Relaxed structures from a DFT study of N on O's site next to Ti on Hf's site in HfO2 (P21/c)

They can include metastable forms and reference structures, such as a clean host or a free molecule. Learned potentials proposed many of the starting structures, and made any amorphous part.

A periodic cell (Hf47NO95Ti, charge +3), relaxed in r2SCAN:
144
Lattice="-4.2421 10.3633 -5.2226 4.2421 10.3633 5.2226 11.0983 -5.1817 -5.2226" pbc="T T T"
Ti 7.344 7.693 -8.99
O 6.21 6.462 -7.946
O 6.632 3.913 -7.728
O 6.692 9.054 -7.743
O 8.772 6.512 -7.331
O 8.493 1.708 -7.056
O 3.37 6.894 -7.019
Hf 5.057 2.788 -6.75
Hf -0.031 8.029 -6.704
Hf 5.055 7.982 -6.72
Hf 7.288 0.224 -6.327
Hf 7.258 5.306 -6.285
Hf 2.182 5.397 -6.307
Hf 2.198 10.595 -6.306
Hf 7.305 10.565 -6.312
O 8.999 9.37 -6.113
O 9.016 -0.847 -6.043
O 3.904 4.297 -6.019
O 3.905 9.498 -6.024
O 8.966 4.213 -5.945
O -1.256 9.591 -5.885
O 10.842 11.694 -5.353
O 10.974 -3.846 -5.289
O 5.722 1.347 -5.333
O 10.872 1.333 -5.32
O 0.623 6.53 -5.323
O 5.735 6.492 -5.342
O 10.874 6.52 -5.319
O 0.595 11.691 -5.295
O 5.74 11.687 -5.328
O 6.232 3.862 -5.108
O 1.108 9.032 -5.077
O 6.221 9.022 -5.128
O 8.146 6.189 -4.595
O 8.064 11.21 -4.454
O 8.037 0.908 -4.429
O 2.926 6.032 -4.396
O 2.933 11.234 -4.401
Hf 9.708 -0.171 -4.143
Hf 9.771 4.95 -4.131
Hf 4.634 4.957 -4.117
Hf 4.66 10.147 -4.127
Hf 9.775 10.142 -4.142
Hf 9.752 15.307 -4.133
Hf -0.348 10.128 -4.049
Hf 6.858 2.392 -3.677
Hf 11.983 2.36 -3.689
Hf 1.768 7.53 -3.681
Hf 11.995 7.546 -3.676
Hf 6.887 7.56 -3.72
Hf 1.797 12.743 -3.696
Hf 6.864 12.72 -3.711
Hf 11.99 12.746 -3.696
O -1.808 13.177 -3.65
N -2.126 11.77 -3.531
O 8.612 -1.729 -3.416
O 3.463 3.447 -3.387
O 8.55 3.525 -3.363
O 3.482 8.627 -3.418
O 8.589 8.67 -3.411
O -1.683 8.762 -3.362
O 8.588 13.805 -3.439
O 3.466 13.861 -3.393
O 10.406 1.229 -2.708
O 5.293 1.267 -2.703
O 0.181 6.443 -2.716
O 5.315 6.441 -2.729
O 10.427 6.422 -2.714
O 0.282 11.609 -2.679
O 5.288 11.627 -2.72
O 10.413 11.609 -2.742
O 5.28 16.833 -2.703
O 0.494 14.298 -2.557
O 5.793 -1.247 -2.475
O 0.675 3.931 -2.478
O 5.778 3.923 -2.496
O 10.92 3.895 -2.499
O 0.691 9.092 -2.483
O 5.805 9.109 -2.513
O 10.906 9.1 -2.506
O 5.803 14.296 -2.5
O 7.658 6.849 -1.869
O 7.619 1.717 -1.803
O 12.722 1.717 -1.789
O 2.5 6.895 -1.759
O 12.737 6.904 -1.791
O 2.502 12.131 -1.765
O 7.616 12.053 -1.828
O 2.497 17.317 -1.775
O 2.459 1.715 -1.717
Hf -0.913 2.822 -1.543
Hf 4.204 2.789 -1.502
Hf 9.338 2.81 -1.507
Hf -0.903 7.985 -1.506
Hf 4.239 7.989 -1.549
Hf 9.337 7.991 -1.524
Hf -0.798 13.132 -1.455
Hf 4.232 13.179 -1.508
Hf 1.256 0.154 -1.184
Hf 1.323 5.387 -1.08
Hf 6.476 5.379 -1.11
Hf 11.546 5.392 -1.084
Hf 1.366 10.574 -1.068
Hf 6.436 10.572 -1.081
Hf 1.335 15.791 -1.09
O 3.043 4.31 -0.775
O 8.161 4.298 -0.774
O 13.304 4.336 -0.825
O 3.074 9.509 -0.834
O 8.137 9.456 -0.771
O 3.033 14.7 -0.815
O 4.859 6.485 -0.114
O 9.99 6.52 -0.1
O 4.868 11.689 -0.104
O 0.17 3.832 0.119
O 5.379 3.841 0.107
O 10.479 3.849 0.115
O 0.237 9.035 0.119
O 5.364 8.999 0.098
O 10.475 9.041 0.121
O 0.257 14.206 0.097
O 5.343 14.209 0.127
O 0.267 19.416 0.109
O 7.195 6.086 0.79
O 12.313 6.063 0.809
O 2.064 11.207 0.831
O 7.176 11.243 0.82
O 2.069 16.447 0.788
O 2.025 5.896 0.911
Hf 3.872 5.073 1
Hf 8.913 4.978 1.104
Hf 3.784 10.138 1.064
Hf 8.903 10.163 1.096
Hf 3.782 15.343 1.088
Hf 6.048 7.577 1.524
Hf 11.105 7.561 1.527
Hf 5.994 12.739 1.537
O 2.628 8.58 1.762
O 2.608 13.828 1.805
O 7.696 8.715 1.887
O 4.471 6.467 2.482
O 4.406 11.615 2.494
O 4.909 9.119 2.696
Hf 3.329 7.969 3.688

A periodic cell (Hf47NO95Ti, charge +2, net moment 1 μB), relaxed in r2SCAN:
144
Lattice="-4.2421 10.3633 -5.2226 4.2421 10.3633 5.2226 11.0983 -5.1817 -5.2226" pbc="T T T"
Ti 7.616 7.771 -8.948
O 6.259 6.499 -7.937
O 6.652 3.921 -7.734
O 6.704 9.071 -7.729
O 8.75 6.531 -7.438
O 8.485 1.712 -7.039
O 3.385 6.887 -7.03
Hf 5.069 2.791 -6.76
Hf -0.038 8.021 -6.721
Hf 5.084 7.979 -6.742
Hf 7.299 0.218 -6.315
Hf 7.241 5.321 -6.29
Hf 2.19 5.398 -6.314
Hf 2.207 10.587 -6.317
Hf 7.307 10.576 -6.305
O 9.036 -0.862 -6.029
O 3.913 4.297 -6.021
O 8.982 4.26 -6
O 8.983 9.372 -6.03
O 3.92 9.499 -6.035
O -1.248 9.582 -5.902
O 10.859 6.538 -5.364
O 11.037 -3.821 -5.29
O 5.732 1.347 -5.333
O 10.849 1.336 -5.332
O 0.624 6.521 -5.335
O 5.726 6.494 -5.334
O 0.604 11.68 -5.313
O 5.747 11.701 -5.335
O 10.848 11.701 -5.343
O 6.242 3.868 -5.116
O 1.125 9.02 -5.104
O 6.225 9.023 -5.121
O 8.145 6.21 -4.614
O 8.05 0.896 -4.424
O 2.931 6.031 -4.408
O 2.942 11.233 -4.419
O 8.072 11.235 -4.448
Hf 9.774 4.978 -4.155
Hf 9.738 -0.192 -4.131
Hf 4.636 4.954 -4.119
Hf -0.351 10.106 -4.059
Hf 4.663 10.145 -4.133
Hf 9.772 10.134 -4.135
Hf 9.8 15.354 -4.126
Hf 6.869 2.384 -3.686
Hf 11.974 2.379 -3.701
Hf 1.777 7.534 -3.699
Hf 6.882 7.562 -3.71
Hf 11.997 7.56 -3.697
Hf 1.8 12.742 -3.712
Hf 6.881 12.738 -3.712
Hf 11.992 12.732 -3.702
N -2.235 11.376 -3.545
O 8.596 -1.707 -3.404
O 3.469 3.441 -3.399
O 8.56 3.533 -3.392
O 3.488 8.632 -3.427
O -1.625 8.652 -3.404
O 8.575 8.68 -3.384
O -1.761 13.796 -3.442
O 3.484 13.848 -3.406
O 8.604 13.837 -3.435
O 10.411 1.243 -2.716
O 5.3 1.263 -2.713
O 0.191 6.439 -2.722
O 5.314 6.438 -2.731
O 10.434 6.437 -2.734
O 0.258 11.624 -2.722
O 5.305 11.625 -2.728
O 10.416 11.609 -2.732
O 5.289 16.829 -2.712
O 5.786 -1.251 -2.487
O 0.677 3.921 -2.478
O 5.781 3.922 -2.496
O 10.915 3.918 -2.498
O 0.698 9.1 -2.491
O 5.802 9.104 -2.504
O 10.911 9.099 -2.502
O 0.625 14.289 -2.51
O 5.808 14.297 -2.502
O 7.657 6.838 -1.866
O 7.625 1.723 -1.814
O 12.734 1.702 -1.808
O 2.509 6.897 -1.804
O 12.753 6.901 -1.804
O 2.517 12.106 -1.794
O 7.624 12.061 -1.826
O 2.489 17.308 -1.783
O 2.469 1.71 -1.726
Hf -0.888 2.811 -1.52
Hf 4.209 2.79 -1.507
Hf 9.339 2.825 -1.517
Hf -0.905 7.979 -1.513
Hf 4.236 7.98 -1.533
Hf 9.336 7.987 -1.523
Hf -0.816 13.194 -1.538
Hf 4.237 13.176 -1.518
Hf 1.261 0.153 -1.187
Hf 1.328 5.413 -1.095
Hf 6.442 5.387 -1.092
Hf 11.567 5.4 -1.089
Hf 1.352 10.592 -1.085
Hf 6.436 10.573 -1.085
Hf 1.34 15.782 -1.086
O 3.036 4.313 -0.807
O 8.149 4.294 -0.775
O 13.319 4.344 -0.81
O 3.052 9.492 -0.823
O 8.138 9.457 -0.772
O 3.048 14.69 -0.813
O 4.859 6.492 -0.117
O 10.004 6.516 -0.109
O 4.869 11.691 -0.113
O 0.227 3.848 0.145
O 5.349 3.838 0.118
O 10.487 3.857 0.11
O 0.229 9.045 0.111
O 5.357 9.011 0.104
O 10.474 9.037 0.119
O 0.252 14.219 0.095
O 5.357 14.205 0.123
O 0.282 19.418 0.113
O 2.055 6.048 0.807
O 7.202 6.084 0.792
O 12.34 6.085 0.8
O 2.06 11.226 0.807
O 7.176 11.241 0.816
O 2.066 16.418 0.803
Hf 3.761 4.969 1.065
Hf 8.914 4.976 1.093
Hf 3.773 10.136 1.06
Hf 8.896 10.152 1.096
Hf 3.788 15.331 1.089
Hf 6.009 7.547 1.512
Hf 11.116 7.562 1.526
Hf 5.995 12.737 1.533
O 2.603 8.628 1.795
O 2.618 13.823 1.81
O 7.684 8.698 1.87
O 4.44 6.436 2.486
O 4.413 11.606 2.487
O 4.903 9.104 2.698
Hf 3.331 7.971 3.692

A periodic cell (Hf47NO95Ti, charge -1), relaxed in r2SCAN:
144
Lattice="-4.2421 10.3633 -5.2226 4.2421 10.3633 5.2226 11.0983 -5.1817 -5.2226" pbc="T T T"
Hf 7.73 7.533 -8.922
O 6.129 6.528 -7.994
N 6.725 4.032 -7.668
O 6.675 9.123 -7.722
O 8.5 1.72 -7.013
O 8.443 6.821 -7.021
O 3.366 6.917 -7.015
Hf 5.157 2.866 -6.743
Hf -0.018 7.989 -6.749
Hf 5.122 7.961 -6.746
Ti 7.332 5.336 -6.381
Hf 7.311 0.222 -6.31
Hf 2.202 5.402 -6.304
Hf 2.21 10.577 -6.308
Hf 7.308 10.582 -6.313
O 8.989 4.342 -6.054
O 9.035 -0.868 -6.034
O 3.904 4.31 -6.024
O -1.185 9.504 -6.046
O 3.927 9.499 -6.032
O 9.019 9.479 -6.028
O 10.865 -3.851 -5.351
O 5.778 6.464 -5.388
O 5.75 1.337 -5.331
O 10.854 1.34 -5.335
O 0.621 6.518 -5.331
O 10.848 6.512 -5.336
O 0.631 11.701 -5.335
O 5.744 11.693 -5.336
O 10.835 11.703 -5.332
O 6.241 3.847 -5.084
O 1.121 9.026 -5.11
O 6.231 9.008 -5.115
O 8.054 0.865 -4.409
O 8.038 6.021 -4.418
O 2.946 6.057 -4.415
O -2.165 11.232 -4.429
O 2.936 11.226 -4.401
O 8.051 11.22 -4.411
Hf 4.688 4.97 -4.157
Hf 9.772 -0.221 -4.13
Hf 9.735 4.975 -4.149
Hf -0.452 10.146 -4.14
Hf 4.666 10.142 -4.137
Hf 9.778 10.148 -4.128
Hf 9.811 15.337 -4.093
Hf 6.876 2.376 -3.703
Hf 11.978 2.382 -3.7
Hf 6.894 7.522 -3.739
Hf 11.983 7.55 -3.698
Hf 1.763 7.553 -3.696
Hf 1.757 12.737 -3.693
Hf 6.897 12.738 -3.685
Hf 11.964 12.791 -3.669
O 8.588 -1.71 -3.418
O 8.607 3.442 -3.423
O 3.489 3.467 -3.419
O -1.601 8.621 -3.437
O 3.483 8.64 -3.421
O 8.606 8.626 -3.431
O -1.647 13.807 -3.401
O 3.477 13.824 -3.42
O 8.602 13.829 -3.425
O 5.304 1.259 -2.724
O 10.413 1.261 -2.725
O 0.189 6.442 -2.718
O 5.309 6.447 -2.743
O 10.416 6.435 -2.726
O 0.184 11.615 -2.723
O 5.3 11.628 -2.727
O 10.419 11.615 -2.717
O 5.3 16.803 -2.723
O 5.791 -1.251 -2.498
O 0.68 3.93 -2.496
O 5.798 3.93 -2.487
O 10.912 3.924 -2.493
O 0.69 9.11 -2.496
O 5.8 9.117 -2.505
O 10.912 9.105 -2.495
O 0.661 14.278 -2.484
O 5.791 14.294 -2.496
O 2.505 1.73 -1.809
O 7.615 1.731 -1.791
O 12.726 1.722 -1.803
O 2.509 6.903 -1.798
O 7.614 6.904 -1.806
O 12.729 6.906 -1.799
O 2.497 12.092 -1.795
O 7.628 12.092 -1.807
O 2.496 17.273 -1.799
Hf -0.888 2.809 -1.524
Hf 4.226 2.812 -1.525
Hf 9.342 2.808 -1.52
Hf -0.904 8.003 -1.524
Hf 4.237 7.995 -1.531
Hf 9.337 7.985 -1.526
Hf -0.928 13.145 -1.518
Hf 4.223 13.176 -1.522
Hf 1.33 0.218 -1.099
Hf 1.324 5.403 -1.084
Hf 6.441 5.402 -1.09
Hf 11.565 5.392 -1.076
Hf 1.324 10.579 -1.088
Hf 6.456 10.596 -1.103
Hf 1.314 15.767 -1.074
O 3.041 4.308 -0.796
O 8.162 4.318 -0.811
O 13.278 4.311 -0.805
O 3.048 9.497 -0.815
O 8.167 9.498 -0.815
O 3.04 14.685 -0.811
O 4.866 6.513 -0.117
O 9.977 6.514 -0.114
O 4.872 11.7 -0.119
O 0.243 3.843 0.114
O 5.355 3.849 0.124
O 10.47 3.844 0.118
O 0.222 9.032 0.103
O 5.362 9.025 0.107
O 10.475 9.027 0.113
O 0.235 14.203 0.116
O 5.35 14.215 0.115
O 0.258 19.394 0.087
O 2.06 6.044 0.819
O 7.18 6.047 0.81
O 12.285 6.043 0.823
O 2.064 11.225 0.811
O 7.181 11.23 0.809
O 2.047 16.409 0.82
Hf 3.777 4.954 1.101
Hf 8.906 4.965 1.089
Hf 3.793 10.146 1.08
Hf 8.907 10.15 1.084
Hf 3.768 15.34 1.09
Hf 6.003 7.553 1.521
Hf 11.127 7.553 1.526
Hf 6.013 12.747 1.518
O 2.609 8.64 1.794
O 7.726 8.636 1.794
O 2.611 13.814 1.799
O 4.431 6.433 2.497
O 4.437 11.622 2.488
O 4.924 9.107 2.712
Hf 3.347 7.997 3.702
